Relaxed structures from a DFT study of the Ge vacancy at the 90° Shockley partial in Ge (Fd-3m)

They can include metastable forms and reference structures, such as a clean host or a free molecule. Learned potentials proposed many of the starting structures, and made any amorphous part.

The defect in the dipole's cell (Ge575), relaxed in r2SCAN:
575
Lattice="19.6782 -19.7375 0.0104 21.9969 19.7375 -0.0297 0 0 16.0607" pbc="T T T"
Ge 22.777 -16.016 0.008
Ge 15.714 -13.581 0.005
Ge 22.69 -13.558 0.007
Ge 18.037 -12.745 0.008
Ge 24.969 -12.69 0.006
Ge 11.005 -10.304 0.015
Ge 18.017 -10.275 0.008
Ge 24.948 -10.247 0.005
Ge 20.342 -9.451 0.007
Ge 20.383 -6.987 0.01
Ge 27.276 -6.989 0.004
Ge 15.735 -6.16 0.004
Ge 22.711 -6.159 0.007
Ge 29.58 -6.199 0.027
Ge 8.614 -6.145 0.006
Ge 15.843 -3.689 0.006
Ge 22.83 -3.699 0.011
Ge 3.824 -2.879 0.011
Ge 18.218 -2.877 0.009
Ge 25.167 -2.869 0.005
Ge 18.541 -0.424 0.017
Ge 1.108 0.415 0.011
Ge 20.881 0.418 0.003
Ge 28.178 2.832 0.013
Ge 35.475 2.801 -0.018
Ge 7.67 2.922 -0.008
Ge 21.161 2.871 0.01
Ge 14.36 3.022 0.017
Ge 23.509 3.701 0.015
Ge 37.789 3.688 -0.021
Ge 16.664 3.767 0.005
Ge 30.64 6.082 0.027
Ge 16.722 6.204 0
Ge 23.614 6.162 0.006
Ge 32.986 6.923 -0.009
Ge 19.029 7.008 -0.001
Ge 25.955 6.972 0.012
Ge 25.984 9.442 -0.001
Ge 19.047 9.456 -0.009
Ge 14.441 10.296 -0.014
Ge 21.351 10.282 -0.011
Ge 28.319 10.252 0.005
Ge 14.404 12.747 -0.008
Ge 21.311 12.74 -0.023
Ge 28.293 12.733 -0.011
Ge 23.617 13.564 -0.021
Ge 29.639 -3.76 0.055
Ge 31.931 -2.974 0.121
Ge 3.479 -0.415 0.07
Ge 7.946 0.452 0.068
Ge 30.587 3.578 0.058
Ge 13.933 0.643 0.278
Ge 32.396 -0.633 0.745
Ge 11.609 0.65 1.305
Ge 34.738 -0.621 1.714
Ge 11.043 3.004 1.84
Ge 12.201 -6.083 1.943
Ge 12.238 -3.576 1.875
Ge 39.288 0.407 1.918
Ge 8.712 7.069 1.937
Ge 17.019 -16.86 2.001
Ge 19.318 -16.021 2.01
Ge 19.222 -13.563 2.012
Ge 26.12 -13.525 1.997
Ge 14.495 -12.801 2.015
Ge 21.527 -12.734 2.011
Ge 14.5 -10.302 2.009
Ge 21.499 -10.276 2.012
Ge 28.375 -10.247 1.984
Ge 16.84 -9.465 2.018
Ge 30.69 -9.497 2.002
Ge 9.838 -9.44 2.025
Ge 23.803 -9.439 2.014
Ge 30.687 -7.081 2.011
Ge 16.88 -6.984 2.023
Ge 23.836 -6.987 2.017
Ge 9.846 -6.928 2.01
Ge 19.227 -6.169 2.02
Ge 26.146 -6.168 2.01
Ge 5.033 -3.692 2.025
Ge 19.342 -3.701 2.027
Ge 26.242 -3.714 2.022
Ge 35.219 -3.006 1.984
Ge 21.695 -2.873 2.018
Ge 7.355 -2.827 2.038
Ge 14.686 -2.815 1.991
Ge 21.973 -0.417 2.018
Ge 28.766 -0.441 2.041
Ge 17.507 0.424 2.049
Ge 24.337 0.415 1.991
Ge 4.257 2.888 2.007
Ge 17.725 2.883 2.019
Ge 24.651 2.868 2.024
Ge 34.151 3.522 1.996
Ge 20.049 3.704 2.021
Ge 27.035 3.663 2.036
Ge 6.503 3.77 1.976
Ge 13.273 3.901 1.996
Ge 34.15 6.045 1.993
Ge 27.122 6.138 2.022
Ge 20.15 6.161 2.008
Ge 13.297 6.309 2.006
Ge 29.485 6.923 2.05
Ge 15.604 7.048 1.998
Ge 22.47 6.992 2.013
Ge 29.506 9.426 2.018
Ge 15.602 9.482 1.992
Ge 22.501 9.455 2.001
Ge 17.901 10.283 1.994
Ge 24.823 10.277 2.004
Ge 17.857 12.726 1.981
Ge 24.795 12.745 1.993
Ge 20.143 13.561 1.978
Ge 27.118 13.573 1.998
Ge 20.035 16.014 1.959
Ge 22.316 16.85 1.967
Ge 21.962 19.308 1.959
Ge 32.972 -6.284 2.074
Ge 32.968 -3.866 2.118
Ge 28.55 -2.909 2.054
Ge 15.188 -0.382 2.089
Ge 4.657 0.435 2.076
Ge 31.69 2.756 2.128
Ge 7.074 -0.356 2.19
Ge 31.05 0.359 2.475
Ge 11.747 -0.354 3.613
Ge 35.759 0.354 3.791
Ge 11.134 -2.765 3.911
Ge 38.164 -0.439 3.909
Ge 9.883 3.854 3.861
Ge 9.869 6.277 3.921
Ge 20.497 -16.852 4.016
Ge 22.779 -16.012 4.023
Ge 15.721 -13.585 4.016
Ge 22.682 -13.561 4.019
Ge 18.042 -12.751 4.019
Ge 24.97 -12.729 4.015
Ge 11.007 -10.306 4.028
Ge 18.02 -10.284 4.02
Ge 24.935 -10.285 4.016
Ge 20.342 -9.46 4.02
Ge 27.228 -9.467 3.999
Ge 13.336 -9.43 4.008
Ge 20.38 -6.997 4.023
Ge 27.234 -7.039 4.014
Ge 13.355 -6.923 3.986
Ge 29.544 -6.308 4.011
Ge 22.699 -6.165 4.024
Ge 8.684 -6.058 4.03
Ge 15.719 -6.13 4.028
Ge 29.57 -3.903 4.031
Ge 36.338 -3.771 4.011
Ge 22.809 -3.708 4.027
Ge 15.798 -3.647 4.038
Ge 8.67 -3.533 4.021
Ge 3.794 -2.887 4.015
Ge 18.196 -2.862 4.037
Ge 25.131 -2.884 4.027
Ge 3.45 -0.424 4.015
Ge 25.351 -0.426 4.035
Ge 1.112 0.421 3.975
Ge 27.66 0.381 4.027
Ge 35.479 2.822 3.971
Ge 14.296 2.913 3.984
Ge 21.169 2.873 4.032
Ge 7.616 3.017 4.011
Ge 16.609 3.717 4.019
Ge 23.516 3.7 4.034
Ge 37.799 3.683 3.978
Ge 16.697 6.174 4.01
Ge 23.623 6.168 4.022
Ge 32.996 6.922 4.013
Ge 19.011 6.982 4.012
Ge 25.967 6.983 4.026
Ge 12.158 7.069 4.013
Ge 19.036 9.434 3.999
Ge 12.154 9.486 4.018
Ge 26.001 9.462 4.014
Ge 14.468 10.236 4.021
Ge 21.339 10.271 4.005
Ge 28.344 10.283 4.023
Ge 14.457 12.653 4.04
Ge 21.302 12.73 3.989
Ge 28.339 12.786 4.007
Ge 16.721 13.523 4.001
Ge 23.604 13.555 3.993
Ge 23.496 16.013 3.977
Ge 18.902 16.849 3.974
Ge 31.801 -3.008 4.133
Ge 18.514 -0.408 4.102
Ge 14.045 0.448 4.07
Ge 20.888 0.418 4.064
Ge 28.162 2.815 4.071
Ge 30.642 6.08 4.09
Ge 30.603 3.58 4.166
Ge 8.04 0.628 4.296
Ge 31.223 -0.671 4.729
Ge 10.353 0.64 5.341
Ge 28.935 -0.654 5.817
Ge 34.905 -0.459 5.908
Ge 39.348 0.413 5.913
Ge 10.918 2.983 5.871
Ge 17.011 -16.863 6.02
Ge 19.313 -16.028 6.027
Ge 19.218 -13.568 6.03
Ge 26.115 -13.512 6.038
Ge 14.55 -12.744 6.025
Ge 21.523 -12.743 6.03
Ge 14.528 -10.264 6.013
Ge 21.49 -10.285 6.031
Ge 28.382 -10.26 6
Ge 9.839 -9.45 6.039
Ge 23.794 -9.458 6.024
Ge 30.682 -9.464 6.031
Ge 16.861 -9.447 6.026
Ge 16.896 -6.976 6.026
Ge 23.818 -7.01 6.031
Ge 30.68 -7.044 6.038
Ge 9.845 -6.941 6.034
Ge 32.985 -6.286 6.045
Ge 19.238 -6.165 6.031
Ge 26.123 -6.206 6.023
Ge 12.196 -6.092 6.011
Ge 26.189 -3.771 6.035
Ge 5.008 -3.706 6.019
Ge 19.351 -3.702 6.034
Ge 12.227 -3.587 5.987
Ge 28.492 -3.034 6.021
Ge 21.699 -2.872 6.038
Ge 35.177 -2.928 5.993
Ge 7.313 -2.821 6.015
Ge 4.257 2.899 6.021
Ge 17.709 2.88 6.035
Ge 13.23 3.744 6.001
Ge 20.042 3.697 6.036
Ge 34.312 3.659 6.022
Ge 6.51 3.791 6.038
Ge 27.116 6.147 6.045
Ge 34.229 6.136 6.014
Ge 13.265 6.191 6.007
Ge 20.143 6.16 6.025
Ge 8.726 7.045 5.955
Ge 15.575 6.987 6.024
Ge 22.468 6.985 6.028
Ge 15.598 9.425 6.028
Ge 22.496 9.449 6.015
Ge 29.504 9.431 6.044
Ge 17.899 10.245 6.008
Ge 24.818 10.269 6.019
Ge 17.875 12.686 5.991
Ge 24.784 12.737 6.004
Ge 20.151 13.555 5.996
Ge 27.104 13.563 6.006
Ge 20.065 16.013 5.983
Ge 22.342 16.853 5.99
Ge 22.03 19.318 5.962
Ge 32.967 -3.872 6.068
Ge 14.644 -2.814 6.073
Ge 6.787 -0.383 6.122
Ge 22.008 -0.421 6.068
Ge 4.474 0.429 6.055
Ge 17.342 0.432 6.115
Ge 24.347 0.419 6.074
Ge 31.991 2.791 6.144
Ge 24.646 2.872 6.051
Ge 27.02 3.676 6.062
Ge 29.476 6.93 6.082
Ge 14.91 -0.345 6.212
Ge 32.634 0.384 6.371
Ge 10.221 -0.387 7.621
Ge 10.852 -2.801 7.916
Ge 28.026 0.323 7.948
Ge 36.048 0.381 7.879
Ge 9.884 3.844 7.912
Ge 20.492 -16.855 8.039
Ge 22.775 -16.018 8.04
Ge 15.733 -13.566 8.039
Ge 22.688 -13.559 8.038
Ge 18.051 -12.736 8.042
Ge 24.968 -12.692 8.037
Ge 11.009 -10.305 8.048
Ge 18.023 -10.268 8.04
Ge 24.946 -10.249 8.035
Ge 13.346 -9.459 8.025
Ge 20.346 -9.448 8.04
Ge 27.248 -9.431 8.008
Ge 13.382 -6.967 8.003
Ge 20.382 -6.984 8.044
Ge 27.274 -6.991 8.027
Ge 15.739 -6.158 8.037
Ge 22.707 -6.16 8.042
Ge 29.58 -6.188 8.039
Ge 8.612 -6.144 8.037
Ge 36.342 -3.802 7.967
Ge 8.527 -3.665 8.024
Ge 15.847 -3.686 8.041
Ge 22.817 -3.697 8.048
Ge 3.824 -2.875 8.045
Ge 18.224 -2.874 8.047
Ge 25.148 -2.873 8.041
Ge 25.581 -0.436 8.014
Ge 38.344 -0.437 7.955
Ge 28.236 2.792 8.026
Ge 35.525 2.815 8.027
Ge 7.666 2.921 8.023
Ge 21.165 2.871 8.049
Ge 14.358 3.022 8.05
Ge 37.824 3.705 8.017
Ge 16.661 3.768 8.04
Ge 16.721 6.206 8.037
Ge 23.613 6.161 8.042
Ge 9.861 6.268 7.966
Ge 33.001 6.92 8.024
Ge 12.16 7.043 8.009
Ge 19.027 7.008 8.032
Ge 25.955 6.97 8.049
Ge 25.982 9.442 8.033
Ge 12.157 9.468 8.015
Ge 19.047 9.455 8.025
Ge 14.461 10.249 8.034
Ge 21.349 10.284 8.022
Ge 28.315 10.259 8.041
Ge 14.445 12.68 8.044
Ge 21.312 12.742 8.011
Ge 28.289 12.74 8.021
Ge 16.73 13.502 7.986
Ge 23.616 13.568 8.014
Ge 23.517 16.029 8.007
Ge 18.905 16.834 7.983
Ge 29.633 -3.745 8.059
Ge 31.96 -3.015 8.096
Ge 3.475 -0.412 8.108
Ge 18.555 -0.421 8.064
Ge 1.102 0.414 8.055
Ge 20.904 0.416 8.066
Ge 7.938 0.451 8.097
Ge 30.664 3.484 8.14
Ge 23.512 3.697 8.058
Ge 30.671 6.027 8.078
Ge 13.929 0.643 8.31
Ge 32.481 -0.665 8.597
Ge 11.604 0.65 9.335
Ge 34.781 -0.646 9.673
Ge 12.237 -3.576 9.907
Ge 11.04 3.004 9.872
Ge 17.029 -16.86 10.049
Ge 19.226 -13.561 10.048
Ge 26.121 -13.519 10.029
Ge 14.501 -12.805 10.047
Ge 21.53 -12.732 10.045
Ge 14.502 -10.303 10.041
Ge 21.502 -10.275 10.045
Ge 28.377 -10.237 10.014
Ge 30.687 -9.479 10.033
Ge 23.806 -9.438 10.046
Ge 30.685 -7.052 10.037
Ge 23.839 -6.988 10.048
Ge 9.845 -6.929 10.04
Ge 26.147 -6.17 10.037
Ge 12.2 -6.084 9.974
Ge 26.233 -3.724 10.046
Ge 35.233 -3.03 9.979
Ge 14.684 -2.815 10.023
Ge 39.317 0.41 10.016
Ge 4.257 2.891 10.041
Ge 34.174 3.501 10.033
Ge 6.503 3.774 10.008
Ge 13.27 3.9 10.029
Ge 34.157 6.036 10.023
Ge 27.135 6.116 10.043
Ge 20.147 6.164 10.041
Ge 13.296 6.308 10.04
Ge 15.606 7.041 10.044
Ge 22.468 6.995 10.044
Ge 8.713 7.075 9.97
Ge 29.509 9.422 10.041
Ge 15.608 9.471 10.047
Ge 22.499 9.457 10.033
Ge 17.903 10.282 10.03
Ge 24.821 10.28 10.035
Ge 17.861 12.725 10.019
Ge 24.793 12.748 10.025
Ge 20.147 13.559 10.018
Ge 27.115 13.579 10.03
Ge 20.043 16.01 10.004
Ge 22.322 16.85 10.012
Ge 21.981 19.31 10.03
Ge 19.325 -16.019 10.05
Ge 16.842 -9.464 10.051
Ge 9.84 -9.442 10.055
Ge 16.884 -6.982 10.056
Ge 32.981 -6.299 10.083
Ge 19.232 -6.166 10.056
Ge 32.975 -3.88 10.113
Ge 5.03 -3.688 10.059
Ge 19.352 -3.696 10.066
Ge 21.71 -2.869 10.064
Ge 28.531 -2.921 10.067
Ge 7.353 -2.826 10.07
Ge 28.942 -0.502 10.083
Ge 15.184 -0.382 10.121
Ge 22.047 -0.418 10.07
Ge 4.655 0.437 10.113
Ge 17.501 0.426 10.082
Ge 24.456 0.398 10.054
Ge 17.724 2.884 10.052
Ge 24.683 2.858 10.051
Ge 27.073 3.631 10.053
Ge 20.047 3.707 10.053
Ge 29.494 6.913 10.068
Ge 7.073 -0.354 10.224
Ge 31.786 2.546 10.215
Ge 31.319 -0.053 10.621
Ge 11.743 -0.354 11.64
Ge 35.624 0.308 11.841
Ge 11.132 -2.764 11.941
Ge 31.874 -2.669 11.949
Ge 9.884 3.857 11.893
Ge 24.984 -12.707 12.048
Ge 24.959 -10.255 12.048
Ge 13.335 -9.434 12.038
Ge 27.256 -9.419 12.03
Ge 27.282 -6.974 12.042
Ge 13.355 -6.926 12.017
Ge 29.595 -6.197 12.039
Ge 36.318 -3.768 12.034
Ge 29.689 -3.749 12.038
Ge 38.09 -0.448 11.964
Ge 1.127 0.426 12.033
Ge 35.462 2.792 12.014
Ge 14.295 2.912 12.014
Ge 7.617 3.021 12.042
Ge 37.786 3.667 12.019
Ge 16.698 6.171 12.049
Ge 23.625 6.165 12.045
Ge 9.869 6.283 11.953
Ge 32.996 6.916 12.036
Ge 19.009 6.986 12.045
Ge 25.971 6.977 12.042
Ge 12.157 7.076 12.043
Ge 19.035 9.438 12.036
Ge 12.149 9.498 12.046
Ge 26.003 9.457 12.036
Ge 21.338 10.272 12.039
Ge 28.343 10.287 12.043
Ge 21.301 12.729 12.027
Ge 28.339 12.787 12.031
Ge 16.711 13.529 12.033
Ge 23.605 13.554 12.029
Ge 23.496 16.012 12.018
Ge 18.884 16.849 12.008
Ge 20.506 -16.845 12.056
Ge 22.788 -16.001 12.059
Ge 15.712 -13.599 12.051
Ge 22.694 -13.546 12.053
Ge 18.036 -12.757 12.053
Ge 11.008 -10.309 12.056
Ge 18.02 -10.287 12.053
Ge 20.345 -9.457 12.053
Ge 20.391 -6.993 12.057
Ge 22.716 -6.156 12.058
Ge 8.683 -6.058 12.059
Ge 15.718 -6.131 12.06
Ge 22.843 -3.697 12.068
Ge 15.798 -3.647 12.069
Ge 8.67 -3.534 12.05
Ge 3.794 -2.886 12.054
Ge 18.196 -2.861 12.069
Ge 25.179 -2.869 12.07
Ge 3.458 -0.422 12.061
Ge 18.519 -0.408 12.126
Ge 25.541 -0.426 12.108
Ge 14.039 0.448 12.099
Ge 20.898 0.417 12.082
Ge 27.943 0.355 12.133
Ge 28.207 2.815 12.097
Ge 21.176 2.872 12.056
Ge 30.623 3.55 12.149
Ge 16.608 3.716 12.053
Ge 23.526 3.698 12.051
Ge 30.656 6.063 12.089
Ge 14.459 10.259 12.061
Ge 14.435 12.689 12.081
Ge 8.044 0.631 12.326
Ge 10.357 0.642 13.371
Ge 34.531 -0.511 13.895
Ge 39.303 0.405 13.946
Ge 10.921 2.985 13.901
Ge 14.511 -10.287 14.044
Ge 28.384 -10.245 14.03
Ge 32.931 -6.165 14.044
Ge 12.194 -6.093 14.04
Ge 32.881 -3.692 14.022
Ge 12.225 -3.587 14.016
Ge 35.149 -2.913 14.015
Ge 7.316 -2.821 14.046
Ge 34.23 3.587 14.046
Ge 13.232 3.746 14.029
Ge 34.185 6.087 14.043
Ge 13.265 6.194 14.035
Ge 8.73 7.056 13.986
Ge 22.499 9.446 14.044
Ge 17.892 10.253 14.042
Ge 24.822 10.264 14.044
Ge 17.86 12.696 14.027
Ge 24.788 12.732 14.033
Ge 20.141 13.557 14.03
Ge 27.107 13.559 14.036
Ge 20.044 16.014 14.016
Ge 22.326 16.852 14.023
Ge 22.004 19.317 13.999
Ge 17.004 -16.868 14.054
Ge 19.309 -16.028 14.06
Ge 19.219 -13.566 14.062
Ge 26.12 -13.504 14.069
Ge 14.517 -12.777 14.055
Ge 21.527 -12.733 14.061
Ge 21.504 -10.272 14.061
Ge 9.838 -9.45 14.065
Ge 16.849 -9.461 14.056
Ge 23.812 -9.433 14.055
Ge 30.681 -9.445 14.057
Ge 16.89 -6.986 14.055
Ge 23.856 -6.977 14.062
Ge 30.671 -7.015 14.064
Ge 9.845 -6.941 14.062
Ge 19.236 -6.17 14.06
Ge 26.172 -6.147 14.058
Ge 5.013 -3.71 14.05
Ge 19.354 -3.706 14.062
Ge 26.298 -3.695 14.071
Ge 21.706 -2.873 14.065
Ge 28.64 -2.907 14.07
Ge 14.64 -2.815 14.101
Ge 29.259 -0.506 14.098
Ge 22.018 -0.421 14.076
Ge 4.491 0.433 14.09
Ge 17.334 0.43 14.134
Ge 24.363 0.419 14.067
Ge 4.265 2.903 14.054
Ge 17.711 2.876 14.062
Ge 24.65 2.874 14.069
Ge 20.044 3.698 14.058
Ge 27.021 3.682 14.072
Ge 6.516 3.797 14.07
Ge 20.146 6.16 14.052
Ge 27.114 6.151 14.062
Ge 29.473 6.939 14.078
Ge 15.572 6.997 14.055
Ge 22.471 6.984 14.052
Ge 15.589 9.44 14.062
Ge 29.502 9.435 14.055
Ge 6.797 -0.382 14.155
Ge 14.904 -0.346 14.237
Ge 31.867 2.72 14.157
Ge 31.99 0.214 14.471
Ge 10.228 -0.387 15.652
Ge 35.838 0.35 15.837
Ge 10.854 -2.801 15.946
Ge 38.206 -0.441 15.94
Ge 9.888 3.846 15.941
Ge 27.248 -9.429 16.042
Ge 13.379 -6.969 16.031
Ge 36.296 -3.79 16.008
Ge 25.504 -0.423 16.046
Ge 27.908 0.374 15.994
Ge 9.863 6.27 15.994
Ge 12.161 7.046 16.034
Ge 12.153 9.472 16.037
Ge 16.706 13.517 16.02
Ge 23.516 16.024 16.031
Ge 18.866 16.842 16.008
Ge 20.495 -16.855 16.066
Ge 13.341 -9.46 16.054
Ge 8.529 -3.667 16.054
